Relaxed structures: YPt3Ga4

One point defect at a time was put into YPt3Ga4: Y-on-Ga antisite; Y vacancy; Pt vacancy (8-fold site). The perfect cell has 32 atoms. Its lattice was held, and the atoms relaxed.

YPt3Ga4 (P4/mmm), relaxed in r2SCAN (VASP):
{"group": "P4/mmm", "cell": {"a": 4.07, "c": 8.784}, "sites": [["Ga", "4i", 0, 0.5, 0.3238], ["Pt", "1b", 0, 0, 0.5], ["Pt", "2h", 0.5, 0.5, 0.1515], ["Y", "1a", 0, 0, 0]]}

YPt3Ga4 (P4/mmm), relaxed in PBEsol (GPAW):
{"group": "P4/mmm", "cell": {"a": 4.0, "c": 8.991}, "sites": [["Ga", "4i", 0, 0.5, 0.3223], ["Pt", "1b", 0, 0, 0.5], ["Pt", "2h", 0.5, 0.5, 0.1467], ["Y", "1a", 0, 0, 0]]}

A neutral Y-on-Ga antisite in YPt3Ga4 (P4/mmm), 32-atom cell, relaxed in r2SCAN (VASP):
32
Lattice="0 8.1407 0 -8.1407 0 0 4.0703 4.0703 8.7845" pbc="T T T"
Pt -5.873 2.035 1.331
Pt -2.268 2.035 1.331
Pt -6.076 6.105 1.256
Pt -2.065 6.105 1.256
Ga 0 6.105 2.698
Y 0 2.035 2.8
Ga -6.027 4.148 2.838
Ga -2.114 4.148 2.838
Ga -4.07 6.105 2.849
Ga -6.027 8.062 2.838
Ga -2.114 8.062 2.838
Ga -4.07 2.035 3.056
Pt 0 4.25 4.417
Pt 0 7.961 4.417
Pt -4.07 4.129 4.487
Pt -4.07 8.082 4.487
Ga -2.004 4.084 5.948
Ga 2.004 4.084 5.948
Ga -2.004 8.127 5.948
Ga 2.004 8.127 5.948
Ga -4.07 10.176 5.932
Ga 0 10.176 5.884
Ga -4.07 6.105 6.018
Ga 0 6.105 6.125
Pt -2.004 10.176 7.404
Pt 2.004 10.176 7.404
Pt -2.058 6.105 7.512
Pt 2.058 6.105 7.512
Y -4.07 8.24 8.631
Y -4.07 12.111 8.631
Y 0 8.234 8.768
Y 0 12.118 8.768

A neutral Y-on-Ga antisite in YPt3Ga4 (P4/mmm), 32-atom cell, relaxed in PBEsol (GPAW):
32
Lattice="0 8.0001 0 -8.0001 0 0 4 4 8.9911" pbc="T T T"
Pt -5.958 6 1.223
Pt -2.042 6 1.223
Pt -5.761 2 1.366
Pt -2.239 2 1.366
Ga 0 6 2.706
Y 0 2 2.862
Ga -5.921 4.089 2.896
Ga -2.079 4.089 2.896
Ga -4 6 2.884
Ga -5.921 7.911 2.896
Ga -2.079 7.911 2.896
Ga -4 2 3.158
Pt 0 4.211 4.495
Pt 0 7.789 4.495
Pt -4 4.093 4.596
Pt -4 7.907 4.596
Ga 0 10 5.961
Ga -1.963 4.03 6.098
Ga 1.963 4.03 6.098
Ga -1.963 7.971 6.098
Ga 1.963 7.971 6.098
Ga -4 10 6.071
Ga -4 6 6.217
Ga 0 6 6.284
Pt -1.949 10 7.591
Pt 1.949 10 7.591
Pt -2.015 6 7.762
Pt 2.015 6 7.762
Y -4 8.09 8.853
Y -4 11.91 8.853
Y 0 8.073 8.975
Y 0 11.927 8.975

A neutral Y vacancy in YPt3Ga4 (P4/mmm), 32-atom cell, relaxed in r2SCAN (VASP):
{"group": "I4/mmm", "cell": {"a": 8.141, "c": 17.569}, "sites": [["Ga", "16n", 0, 0.2487, 0.1577], ["Ga", "16n", 0, 0.2503, 0.3364], ["Pt", "4d", 0, 0.5, 0.25], ["Pt", "4e", 0, 0, 0.2481], ["Pt", "16m", 0.2443, 0.2443, 0.4245], ["Y", "2b", 0, 0, 0.5], ["Y", "4c", 0, 0.5, 0]]}

A neutral Y vacancy in YPt3Ga4 (P4/mmm), 32-atom cell, relaxed in PBEsol (GPAW):
{"group": "I4/mmm", "cell": {"a": 8.0, "c": 17.982}, "sites": [["Ga", "16n", 0, 0.2489, 0.3359], ["Ga", "16n", 0, 0.2505, 0.1564], ["Pt", "4d", 0, 0.5, 0.25], ["Pt", "4e", 0, 0, 0.2457], ["Pt", "16m", 0.2425, 0.2425, 0.4267], ["Y", "2b", 0, 0, 0.5], ["Y", "4c", 0, 0.5, 0]]}

A neutral Pt vacancy (8-fold site) in YPt3Ga4 (P4/mmm), 32-atom cell, relaxed in r2SCAN (VASP):
{"group": "I4/mmm", "cell": {"a": 8.141, "c": 17.569}, "sites": [["Ga", "16n", 0, 0.2368, 0.0807], ["Ga", "16n", 0, 0.2508, 0.4108], ["Pt", "2b", 0, 0, 0.5], ["Pt", "4c", 0, 0.5, 0], ["Pt", "16m", 0.2434, 0.2434, 0.1732], ["Y", "4d", 0, 0.5, 0.25], ["Y", "4e", 0, 0, 0.2547]]}

A neutral Pt vacancy (8-fold site) in YPt3Ga4 (P4/mmm), 32-atom cell, relaxed in PBEsol (GPAW):
{"group": "I4/mmm", "cell": {"a": 8.0, "c": 17.982}, "sites": [["Ga", "16n", 0, 0.2375, 0.0811], ["Ga", "16n", 0, 0.2512, 0.4097], ["Pt", "2b", 0, 0, 0.5], ["Pt", "4c", 0, 0.5, 0], ["Pt", "16m", 0.2416, 0.2416, 0.1757], ["Y", "4d", 0, 0.5, 0.25], ["Y", "4e", 0, 0, 0.2572]]}
